Relaxed structures from a DFT study of these cases:
- a Ga vacancy near the interface of amorphous Al2O3 on amorphous InGa3Zn2O8
- a Ga vacancy with added 2 H near the interface of amorphous Al2O3 on amorphous InGa3Zn2O8

They can include metastable forms and reference structures, such as a clean host or a free molecule. Learned potentials proposed many of the starting structures, and made any amorphous part.

A periodic cell (Al52Ga29H2In10O158Zn20, charge -1), relaxed in r2SCAN:
271
Lattice="11 0 0 0 11 0 0 0 25.3497" pbc="T T T"
Ga 8.367 3.884 0.241
O 7.867 9.354 0.244
O 0.297 9.892 0.287
In 2.516 3.878 0.436
Zn 7.568 0.32 0.696
Zn 3.622 0.64 0.68
O 5.62 7.171 0.776
Ga 9.593 9.064 0.933
Ga 5.537 5.21 0.988
Ga 3.426 7.319 1.036
O 5.782 3.165 1.217
O 3.679 5.447 1.166
O 8.944 5.442 1.173
In 10.975 6.165 1.249
O 1.505 7.705 1.21
O 8.975 2.795 1.624
O 3.001 2.261 1.673
Zn 10.92 2.858 1.698
O 3.312 10.062 1.731
O 0.367 0.976 1.766
Zn 1.456 9.684 1.908
O 8.996 10.529 2.135
O 6.272 0.319 2.153
O 0.785 4.451 2.333
O 9.864 7.765 2.333
Ga 6.016 2.054 2.627
O 5.981 5.46 2.835
Zn 8.303 6.339 2.809
O 3.914 7.781 2.821
O 7.261 7.939 3.138
Ga 10.3 0.349 3.159
Zn 8.684 3.574 3.329
Ga 5.612 7.242 3.356
In 7.291 9.969 3.432
Ga 2.812 1.978 3.453
Ga 3.854 9.806 3.469
O 0.388 9.801 3.604
O 4.636 2.486 3.887
O 0.97 6.703 3.905
O 7.25 2.36 3.971
Zn 4.769 4.521 3.963
Ga 10.717 8.044 3.959
O 2.86 0.303 4.111
Ga 1.279 4.789 4.091
O 9.961 1.809 4.274
O 8.685 5.155 4.338
Zn 2.803 7.123 4.439
O 5.442 9.746 4.384
O 1.741 2.918 4.564
O 3.104 5.181 4.724
O 8.628 10.61 4.936
O 3.016 8.907 5.102
Zn 1.631 10.31 5.144
O 5.162 7.185 5.194
Ga 8.263 1.433 5.258
Ga 5.456 2.354 5.605
O 9.966 7.925 5.603
O 5.873 4.176 5.67
Zn 10.694 2.84 5.826
O 0.498 4.647 5.822
Ga 4.758 8.856 6.016
O 6.633 1.087 6.22
In 7.778 4.906 6.261
Zn 4.782 5.821 6.444
O 8.755 2.779 6.518
In 2.388 3.817 6.591
Zn 10.685 6.261 6.574
O 0.508 10.291 6.646
In 8.981 9.42 6.663
O 3.987 2.387 6.751
O 6.94 9.007 7.108
O 4.571 10.418 7.052
O 1.297 7.085 7.294
O 0.896 2.361 7.382
O 9.17 5.655 7.514
Ga 6.364 10.726 7.603
O 6.285 5.937 7.681
Ga 0.793 8.751 7.698
Zn 1.499 0.524 7.763
O 3.59 5.09 7.779
O 4.231 7.991 7.886
O 8.555 0.066 8.087
Ga 4.391 1.848 8.458
In 7.976 2.165 8.475
O 10.07 8.841 8.457
Zn 2.753 6.743 8.567
Ga 3.855 9.738 8.704
O 6.075 1.186 8.788
In 6.206 7.738 8.843
O 3.109 0.661 8.922
O 1.995 9.466 8.854
Ga 5.438 4.722 8.963
O 7.12 3.944 9.105
Ga 0.275 2.626 9.161
Zn 8.805 5.099 9.338
O 9.575 3.126 9.527
O 5.602 9.732 9.545
O 0.148 0.74 9.589
O 4.429 3.236 9.663
O 1.552 3.815 9.656
Ga 9.499 10.807 9.746
O 7.916 7.216 9.925
Ga 9.657 7.809 9.944
O 5.147 6.141 10.134
O 10.31 6.153 10.242
Zn 1.791 10.873 10.36
H 4.255 6.226 10.51
O 2.222 6.921 10.48
O 8.188 0.915 10.573
Zn 6.257 0.261 10.673
Ga 2.951 3.172 10.757
O 9.886 9.41 10.99
In 0.98 5.317 11.165
O 3.053 9.735 11.291
O 2.25 1.592 11.419
In 9.034 2.574 11.662
Zn 7.738 6.465 11.767
Ga 2.459 8.118 11.88
O 5.151 1.148 12.017
O 10.96 3.405 11.962
O 2.912 4.506 11.959
O 8.285 4.662 12.061
O 6.177 7.61 12.201
H 5.216 7.453 12.355
Zn 3.549 0.2 12.476
Ga 0.96 1.607 12.789
O 10.161 1.089 12.935
Ga 10.024 9.096 12.865
O 3.67 7.319 13.03
O 8.624 7.884 13.033
O 0.783 8.293 12.966
Zn 4.223 5.15 13.124
Ga 5.926 2.218 13.273
O 0.52 5.631 13.252
O 7.771 2.368 13.4
O 5.841 4.063 13.432
O 1.858 0.089 13.48
Ga 6.939 8.502 13.625
Al 0.004 4.031 13.652
Al 7.792 4.213 13.704
O 6.703 10.275 13.716
O 1.207 2.835 14.108
Al 0.733 7.027 14.239
O 9.844 9.982 14.497
O 9.509 3.984 14.577
Ga 9.61 0.864 14.721
O 7.542 5.692 14.726
Al 3.772 7.55 14.844
O 5.496 1.573 15.018
O 5.862 7.705 15.04
O 3.41 9.373 15.034
O 4.259 5.763 15.053
Al 2.025 10.52 15.108
Al 6.498 0.082 15.224
O 2.122 6.795 15.234
O 10.415 7.281 15.359
O 3.214 3.477 15.62
Al 5.939 5.846 15.586
Al 8.824 6.534 15.694
O 8.11 0.503 15.863
Al 1.559 2.578 15.856
Al 2.61 5.148 15.86
O 2.355 0.978 16.034
O 10.6 1.891 16.009
Al 10.074 8.971 16.012
Al 4.763 2.83 16.124
O 8.346 8.263 16.064
O 0.786 9.669 16.075
O 0.832 4.314 16.167
Al 9.915 3.614 16.387
O 5.905 4.181 16.414
O 5.819 9.937 16.397
Al 6.662 8.316 16.67
Al 4.157 9.477 16.654
O 9.052 5.227 16.901
O 8.19 2.919 16.991
O 4.123 7.757 16.952
O 6.753 6.448 17.14
Al 7.399 4.457 17.34
Al 8.09 1.264 17.48
O 4.448 2.005 17.632
O 2.716 5.389 17.61
O 3.044 10.258 17.668
O 1.659 2.56 17.824
Al 1.302 9.671 17.787
Al 2.82 1.089 17.905
Al 3 7.049 18.131
O 10.284 9.134 18.081
O 10.401 3.503 18.238
Al 1.256 4.397 18.191
O 6.657 0.656 18.315
O 1.526 8.009 18.257
O 6.933 8.625 18.403
O 9.467 0.825 18.497
Al 0.039 1.835 18.525
O 1.007 0.223 18.606
O 0.207 5.79 18.57
Al 9.562 5.104 18.946
Al 7.342 6.908 18.879
Al 10.859 7.48 18.946
O 7.6 4.843 19.06
O 9.085 6.925 19.075
Al 5.268 1.62 19.186
Al 9.562 10.254 19.343
Al 6.496 10.127 19.368
O 3.547 0.995 19.657
O 4.867 9.4 19.704
O 3.584 6.862 19.773
O 1.956 4.293 20.02
O 6.079 2.98 20.113
O 6.084 6.515 20.079
O 8.064 10.056 20.233
O 0.56 1.909 20.264
Al 1.075 0.173 20.487
Al 6.263 4.77 20.504
O 5.864 0.532 20.617
O 2.227 9.782 20.599
O 9.87 4.752 20.673
O 0.286 7.542 20.673
Al 5.015 7.872 20.674
Al 3.894 10.535 20.669
Al 3.028 5.522 20.763
O 10.539 10.327 20.782
Al 1.4 3.083 21.203
O 4.463 4.648 21.369
Al 6.67 1.902 21.468
Al 0.139 5.864 21.514
Al 1.84 8.172 21.533
O 6.34 8.585 21.705
O 1.899 6.264 21.901
O 3.687 8.205 21.917
Al 7.71 9.571 21.907
O 8.352 2.364 21.986
O 7.286 4.909 22.034
O 2.774 2.481 22.234
Al 8.984 4.252 22.155
O 1.11 0.403 22.29
O 0.49 3.988 22.388
O 4.029 10.964 22.478
Al 10.731 10.176 22.601
Al 4.214 3.438 22.651
O 9.201 9.057 22.734
O 5.717 2.511 22.838
O 9.883 6.055 22.767
O 7.214 0.082 22.888
Al 2.584 0.855 23.041
O 0.922 8.829 23.048
Al 8.528 1.347 23.46
Al 6.66 5.761 23.467
O 5.085 6.381 23.481
Al 4.293 7.902 23.513
Al 5.479 10.787 23.53
Al 9.325 7.476 23.563
O 10.037 0.476 23.887
O 9.33 3.803 23.958
Al 0.099 3.971 24.069
O 7.663 7.101 24.076
O 5.442 9.142 24.201
O 4.097 3.494 24.42
O 2.174 0.569 24.701
O 2.961 7.997 24.666
Al 5.76 2.61 24.763
O 6.691 4.565 24.846
Al 1.14 8.379 24.792
O 5.183 0.875 24.888
O 7.596 1.925 24.867
O 0.981 5.165 25.004
O 10.348 7.698 25.001
O 0.559 2.598 25.092
Al 6.647 8.18 25.098
Al 0.461 0.749 25.236

A periodic cell (Al52Ga29H2In10O158Zn20, charge -1), relaxed in r2SCAN:
271
Lattice="11 0 0 0 11 0 0 0 25.3497" pbc="T T T"
Ga 8.361 3.887 0.231
O 7.863 9.358 0.222
O 0.277 9.886 0.269
In 2.502 3.885 0.441
Zn 7.574 0.32 0.708
Zn 3.603 0.661 0.679
O 5.615 7.177 0.767
Ga 9.578 9.062 0.931
Ga 5.53 5.219 0.974
Ga 3.399 7.32 1.025
O 5.772 3.173 1.214
O 8.928 5.443 1.172
O 3.671 5.454 1.16
O 1.485 7.705 1.2
In 10.962 6.16 1.254
O 8.975 2.799 1.609
O 2.986 2.273 1.68
Zn 10.921 2.844 1.705
O 3.284 10.088 1.725
O 0.348 0.959 1.754
Zn 1.431 9.698 1.894
O 8.974 10.528 2.126
O 6.267 0.325 2.158
O 0.783 4.442 2.331
O 9.852 7.763 2.33
Ga 6.022 2.062 2.619
O 5.985 5.484 2.815
Zn 8.286 6.372 2.797
O 3.893 7.804 2.792
O 7.241 7.972 3.121
Ga 10.275 0.343 3.156
Zn 8.687 3.626 3.292
Ga 5.594 7.27 3.315
Ga 2.813 1.988 3.462
Ga 3.821 9.833 3.458
In 7.27 9.992 3.469
O 0.364 9.794 3.587
O 7.273 2.393 3.936
O 4.642 2.488 3.882
Zn 4.782 4.526 3.933
O 0.972 6.694 3.879
Ga 10.711 8.029 3.959
O 2.818 0.316 4.119
Ga 1.283 4.79 4.089
O 9.999 1.837 4.249
O 8.712 5.194 4.317
Zn 2.806 7.12 4.408
O 5.4 9.775 4.387
O 1.747 2.927 4.576
O 3.117 5.178 4.702
O 8.669 10.653 4.906
O 5.104 7.229 5.144
O 2.947 8.921 5.067
Zn 1.566 10.325 5.135
Ga 8.305 1.485 5.218
Ga 5.485 2.395 5.592
O 5.917 4.205 5.624
O 9.992 7.925 5.612
Zn 10.744 2.843 5.82
O 0.533 4.662 5.837
Ga 4.638 8.876 5.998
O 6.672 1.117 6.166
In 7.835 4.954 6.247
Zn 4.822 5.837 6.373
O 8.792 2.818 6.489
In 2.429 3.842 6.587
Zn 10.755 6.287 6.612
O 0.452 10.249 6.646
In 9.131 9.523 6.671
O 4.042 2.429 6.76
O 4.578 10.461 7.019
O 7.082 9.107 7.128
O 1.4 7.044 7.348
O 0.949 2.354 7.385
O 9.233 5.669 7.533
Ga 6.362 10.771 7.499
O 6.363 6.005 7.559
O 3.684 5.097 7.75
Ga 0.844 8.696 7.726
Zn 1.513 0.492 7.764
O 4.244 8.058 7.812
O 8.731 0.157 8.098
In 8.028 2.196 8.449
Ga 4.449 1.919 8.479
O 10.117 8.761 8.456
O 6.134 1.198 8.738
Zn 2.903 6.73 8.691
In 6.27 7.799 8.72
O 2.017 9.616 8.743
Ga 3.889 9.799 8.707
O 3.174 0.734 8.932
Ga 5.462 4.796 8.87
O 7.141 3.994 9.019
Ga 0.332 2.676 9.15
Zn 8.845 5.083 9.328
O 9.619 3.15 9.519
O 5.609 9.738 9.544
O 0.196 0.812 9.646
O 4.502 3.304 9.687
O 1.584 3.891 9.66
O 5.002 6.315 9.85
Ga 9.547 10.879 9.784
Ga 9.605 7.812 9.946
O 7.835 7.304 10.024
Zn 1.845 0.011 10.35
O 10.178 6.149 10.391
O 1.978 7.077 10.435
Zn 6.307 0.256 10.609
O 8.21 0.962 10.593
Ga 2.999 3.283 10.765
H 5.257 6.298 10.817
O 9.858 9.436 10.972
In 0.975 5.381 11.2
O 3.046 9.806 11.197
O 2.357 1.682 11.452
In 9.129 2.574 11.664
Zn 7.788 6.38 11.812
Ga 2.385 8.22 11.825
O 0.017 3.473 11.979
O 2.978 4.602 11.982
O 5.292 1.058 12.059
O 8.272 4.508 12.118
O 5.849 6.406 12.275
Zn 3.627 0.197 12.439
H 5.272 7.189 12.417
Ga 1.045 1.622 12.798
Ga 9.988 9.142 12.823
O 10.265 1.063 12.855
Zn 4.524 5.057 12.979
O 3.624 7.581 12.96
O 8.526 7.899 12.966
O 0.713 8.358 13.003
O 0.515 5.689 13.305
Ga 6.091 2.003 13.387
O 1.957 0.1 13.468
O 7.971 2.171 13.606
O 5.98 3.824 13.581
Al 0.045 4.069 13.678
Al 7.84 4.119 13.79
O 6.676 10.219 13.87
O 1.231 2.853 14.117
Ga 7.25 8.546 14.111
Al 0.704 7.093 14.289
O 9.681 10.015 14.438
Ga 9.44 0.98 14.608
O 9.541 4.021 14.6
O 7.545 5.658 14.747
Al 3.76 7.565 14.693
O 4.242 5.758 14.941
O 5.801 7.665 15.026
O 5.498 1.493 15.113
O 3.363 9.334 15.123
Al 2.02 10.528 15.101
O 2.13 6.838 15.245
Al 6.471 0.024 15.393
O 10.333 7.342 15.393
Al 5.907 5.796 15.54
O 3.212 3.47 15.644
Al 2.637 5.16 15.814
Al 8.778 6.51 15.758
O 10.535 1.898 15.944
Al 1.553 2.58 15.86
O 8.153 8.28 15.927
O 8.104 0.427 15.958
O 2.336 0.976 16.046
Al 9.992 9.061 15.977
O 0.712 9.72 16.026
Al 4.75 2.809 16.138
O 0.836 4.316 16.176
Al 9.909 3.595 16.394
O 5.86 4.181 16.441
O 5.75 9.888 16.51
Al 4.088 9.448 16.723
Al 6.415 8.203 16.788
O 9.048 5.207 16.935
O 8.151 2.916 16.977
O 6.768 6.401 17.136
O 4.294 7.762 17.129
Al 7.367 4.452 17.356
Al 8.081 1.27 17.515
O 2.736 5.404 17.579
O 4.422 1.994 17.652
Al 1.229 9.68 17.749
O 2.971 10.254 17.695
O 1.634 2.551 17.832
Al 2.796 1.085 17.916
O 10.232 9.141 18.035
Al 3.012 7.049 18.146
O 10.378 3.487 18.236
Al 1.278 4.4 18.164
O 1.514 8.011 18.196
O 6.638 0.65 18.331
O 6.939 8.572 18.445
O 9.447 0.85 18.541
O 0.95 0.211 18.614
Al 0.021 1.838 18.561
O 0.216 5.773 18.556
Al 9.572 5.081 18.936
Al 7.351 6.865 18.921
Al 10.865 7.463 18.918
O 7.588 4.839 19.077
O 9.097 6.908 19.056
Al 5.243 1.605 19.2
Al 9.55 10.261 19.344
Al 6.482 10.106 19.372
O 3.516 0.984 19.671
O 4.848 9.392 19.698
O 3.545 6.862 19.799
O 1.956 4.289 20.014
O 6.063 2.963 20.121
O 6.052 6.489 20.083
O 8.053 10.064 20.233
O 0.556 1.901 20.284
Al 1.065 0.157 20.491
Al 6.235 4.748 20.519
O 5.835 0.515 20.627
O 0.296 7.529 20.643
O 2.216 9.77 20.602
O 9.866 4.743 20.667
Al 5.001 7.864 20.673
Al 3.881 10.524 20.678
Al 3.012 5.514 20.782
O 10.529 10.307 20.781
Al 1.397 3.084 21.204
O 4.447 4.635 21.379
Al 6.656 1.879 21.477
Al 0.13 5.861 21.512
Al 1.834 8.165 21.529
O 6.34 8.573 21.683
O 1.884 6.261 21.917
O 3.681 8.21 21.92
Al 7.697 9.573 21.905
O 8.338 2.361 21.984
O 7.272 4.904 22.033
Al 8.971 4.25 22.148
O 2.76 2.474 22.24
O 1.096 0.386 22.294
O 0.488 3.994 22.386
O 4.013 10.96 22.486
Al 10.716 10.167 22.601
Al 4.2 3.426 22.661
O 9.863 6.059 22.75
O 9.185 9.056 22.733
O 5.704 2.503 22.843
O 7.195 0.089 22.878
Al 2.567 0.847 23.044
O 0.902 8.812 23.04
Al 8.517 1.349 23.46
Al 6.647 5.762 23.462
O 5.071 6.379 23.476
Al 4.282 7.902 23.515
Al 5.464 10.794 23.537
Al 9.311 7.474 23.56
O 10.022 0.476 23.881
O 9.322 3.804 23.948
Al 0.092 3.968 24.067
O 7.649 7.1 24.068
O 5.437 9.142 24.189
O 4.085 3.493 24.427
O 2.158 0.568 24.702
O 2.946 8.002 24.66
Al 5.751 2.611 24.767
O 6.682 4.564 24.837
Al 1.119 8.371 24.786
O 5.169 0.878 24.895
O 7.585 1.923 24.867
O 0.967 5.166 25.003
O 10.331 7.688 24.998
O 0.549 2.595 25.088
Al 6.641 8.185 25.092
Al 0.442 0.746 25.23

A periodic cell (Al52Ga29H2In10O158Zn20, charge -1), relaxed in r2SCAN:
271
Lattice="11 0 0 0 11 0 0 0 25.3497" pbc="T T T"
Ga 8.363 3.888 0.234
O 7.862 9.355 0.234
O 0.283 9.89 0.276
In 2.509 3.883 0.434
Zn 7.566 0.318 0.702
Zn 3.607 0.658 0.677
O 5.621 7.176 0.779
Ga 9.583 9.064 0.933
Ga 5.533 5.215 0.98
Ga 3.407 7.322 1.028
O 5.772 3.171 1.214
O 8.935 5.446 1.171
O 3.674 5.453 1.161
O 1.492 7.708 1.206
In 10.97 6.162 1.254
O 8.982 2.801 1.61
O 2.992 2.273 1.678
Zn 10.928 2.851 1.703
O 3.296 10.078 1.72
O 0.358 0.966 1.757
Zn 1.44 9.702 1.896
O 8.984 10.53 2.129
O 6.272 0.328 2.163
O 0.784 4.449 2.342
O 9.863 7.767 2.336
Ga 6.024 2.066 2.625
O 5.985 5.474 2.823
Zn 8.299 6.368 2.798
O 3.902 7.797 2.802
O 7.254 7.964 3.131
Ga 10.285 0.349 3.157
Zn 8.698 3.619 3.297
Ga 5.605 7.262 3.32
Ga 2.818 1.994 3.461
Ga 3.838 9.825 3.453
In 7.285 9.989 3.46
O 0.379 9.803 3.595
O 7.275 2.396 3.943
O 4.646 2.494 3.891
O 0.983 6.697 3.897
Zn 4.784 4.532 3.956
Ga 10.728 8.037 3.96
O 2.845 0.316 4.108
Ga 1.29 4.789 4.1
O 9.996 1.838 4.256
O 8.715 5.19 4.321
Zn 2.816 7.121 4.424
O 5.418 9.764 4.381
O 1.751 2.927 4.579
O 3.121 5.18 4.736
O 8.669 10.652 4.913
O 2.974 8.92 5.078
Zn 1.6 10.334 5.132
Ga 8.298 1.483 5.225
O 5.13 7.213 5.157
Ga 5.473 2.389 5.606
O 5.91 4.2 5.648
O 10.016 7.941 5.62
Zn 10.747 2.838 5.824
O 0.536 4.66 5.848
Ga 4.68 8.87 5.993
O 6.667 1.116 6.179
In 7.828 4.944 6.243
Zn 4.821 5.842 6.412
O 8.788 2.814 6.498
In 2.424 3.854 6.619
Zn 10.751 6.289 6.608
In 9.116 9.514 6.669
O 0.508 10.273 6.657
O 4.026 2.428 6.774
O 4.59 10.45 7.018
O 7.065 9.091 7.111
O 1.393 7.052 7.35
O 0.94 2.356 7.391
O 9.224 5.671 7.522
Ga 6.375 10.766 7.526
O 6.357 5.981 7.607
Ga 0.867 8.719 7.711
Zn 1.533 0.509 7.783
O 3.685 5.109 7.8
O 4.264 8.034 7.826
O 8.695 0.136 8.094
Ga 4.441 1.905 8.488
In 8.019 2.19 8.454
O 10.145 8.809 8.452
O 6.126 1.203 8.749
Zn 2.876 6.744 8.692
In 6.289 7.8 8.734
Ga 3.906 9.779 8.691
O 2.046 9.552 8.805
O 3.171 0.707 8.943
Ga 5.471 4.785 8.924
O 7.142 3.978 9.076
Ga 0.311 2.64 9.163
Zn 8.838 5.086 9.317
O 9.605 3.135 9.525
O 5.622 9.749 9.534
O 0.2 0.772 9.634
O 4.486 3.289 9.701
O 1.573 3.854 9.65
Ga 9.543 10.857 9.78
O 5.082 6.308 9.945
Ga 9.672 7.833 9.933
O 7.906 7.321 9.962
O 10.208 6.15 10.353
Zn 1.848 10.916 10.373
O 2.032 7.024 10.468
Zn 6.283 0.265 10.645
O 8.201 0.935 10.585
Ga 2.976 3.222 10.758
H 5.379 6.419 10.863
O 9.907 9.435 10.991
In 0.958 5.339 11.175
O 3.062 9.742 11.298
O 2.294 1.636 11.437
In 9.047 2.576 11.673
Zn 7.935 6.456 11.759
Ga 2.435 8.134 11.886
O 5.181 1.132 12.005
O 10.97 3.416 11.966
O 2.893 4.543 11.972
O 8.268 4.615 12.081
O 6.104 7.355 12.272
Zn 3.574 0.201 12.482
H 5.121 7.37 12.489
Ga 0.979 1.621 12.784
O 10.179 1.09 12.927
Ga 10.017 9.116 12.861
O 3.64 7.349 13.047
O 8.605 7.894 13.005
O 0.766 8.313 12.998
Zn 4.202 5.092 13.168
Ga 5.942 2.187 13.277
O 0.493 5.642 13.266
O 7.786 2.336 13.433
O 1.873 0.1 13.475
O 5.838 4.027 13.452
Ga 6.89 8.425 13.589
Al 0 4.035 13.661
Al 7.784 4.189 13.729
O 6.649 10.199 13.7
O 1.202 2.84 14.115
Al 0.716 7.034 14.255
O 9.812 9.987 14.491
O 9.503 3.977 14.584
Ga 9.584 0.875 14.705
O 7.536 5.682 14.735
Al 3.747 7.545 14.861
O 5.48 1.536 15.01
O 5.842 7.684 15.047
O 3.391 9.368 15.047
O 4.242 5.753 15.054
Al 2.01 10.517 15.103
Al 6.479 0.037 15.203
O 2.103 6.784 15.249
O 10.392 7.28 15.368
O 3.206 3.467 15.621
Al 5.926 5.832 15.587
Al 8.806 6.527 15.718
O 8.083 0.485 15.848
Al 1.546 2.568 15.86
Al 2.593 5.135 15.867
O 2.339 0.97 16.037
O 10.582 1.883 16.004
Al 10.048 8.974 16.007
Al 4.753 2.807 16.117
O 8.326 8.257 16.069
O 0.763 9.669 16.067
O 0.822 4.306 16.174
Al 9.903 3.602 16.391
O 5.893 4.164 16.411
O 5.801 9.92 16.401
Al 6.644 8.303 16.671
Al 4.139 9.47 16.665
O 9.039 5.212 16.912
O 8.176 2.904 16.986
O 4.105 7.747 16.953
O 6.742 6.433 17.141
Al 7.384 4.439 17.344
Al 8.07 1.246 17.467
O 4.435 1.99 17.629
O 2.705 5.378 17.616
O 3.023 10.249 17.676
O 1.644 2.551 17.826
Al 1.278 9.665 17.782
Al 2.804 1.079 17.908
Al 2.981 7.04 18.132
O 10.268 9.128 18.079
O 10.386 3.492 18.24
Al 1.243 4.386 18.196
O 6.642 0.643 18.313
O 1.508 8.001 18.25
O 6.915 8.611 18.405
O 9.449 0.815 18.488
Al 0.022 1.825 18.527
O 0.988 0.214 18.606
O 0.194 5.78 18.571
Al 9.549 5.093 18.946
Al 7.327 6.896 18.881
Al 10.844 7.472 18.944
O 7.585 4.83 19.063
O 9.07 6.915 19.072
Al 5.254 1.609 19.184
Al 9.547 10.248 19.341
Al 6.481 10.117 19.367
O 3.531 0.988 19.659
O 4.851 9.393 19.7
O 3.567 6.857 19.773
O 1.944 4.286 20.021
O 6.062 2.969 20.113
O 6.066 6.503 20.077
O 8.05 10.049 20.231
O 0.545 1.902 20.265
Al 1.062 0.165 20.486
Al 6.247 4.759 20.504
O 5.848 0.522 20.616
O 2.213 9.775 20.599
O 9.857 4.744 20.673
O 0.273 7.535 20.67
Al 5 7.865 20.67
Al 3.881 10.527 20.669
Al 3.015 5.516 20.763
O 10.524 10.323 20.78
Al 1.388 3.076 21.203
O 4.45 4.643 21.37
Al 6.656 1.89 21.467
Al 0.127 5.858 21.514
Al 1.827 8.166 21.531
O 6.328 8.576 21.698
O 1.887 6.261 21.901
O 3.675 8.201 21.915
Al 7.696 9.566 21.905
O 8.337 2.36 21.984
O 7.271 4.905 22.031
O 2.763 2.474 22.233
Al 8.968 4.246 22.153
O 1.097 0.397 22.289
O 0.485 3.988 22.387
O 4.017 10.959 22.478
Al 10.716 10.172 22.599
Al 4.202 3.432 22.65
O 9.188 9.055 22.733
O 5.705 2.505 22.837
O 9.871 6.052 22.765
O 7.199 0.081 22.882
Al 2.572 0.849 23.039
O 0.907 8.823 23.044
Al 8.515 1.345 23.459
Al 6.649 5.762 23.462
O 5.073 6.38 23.486
Al 4.283 7.902 23.51
Al 5.467 10.789 23.532
Al 9.315 7.474 23.562
O 10.025 0.476 23.883
O 9.322 3.798 23.951
Al 0.091 3.97 24.068
O 7.652 7.1 24.07
O 5.433 9.142 24.197
O 4.088 3.494 24.419
O 2.162 0.569 24.698
O 2.949 7.999 24.661
Al 5.752 2.61 24.762
O 6.685 4.565 24.84
Al 1.125 8.377 24.789
O 5.171 0.876 24.89
O 7.585 1.922 24.866
O 0.97 5.165 25.005
O 10.335 7.693 25.001
O 0.554 2.598 25.089
Al 6.64 8.183 25.094
Al 0.447 0.749 25.229
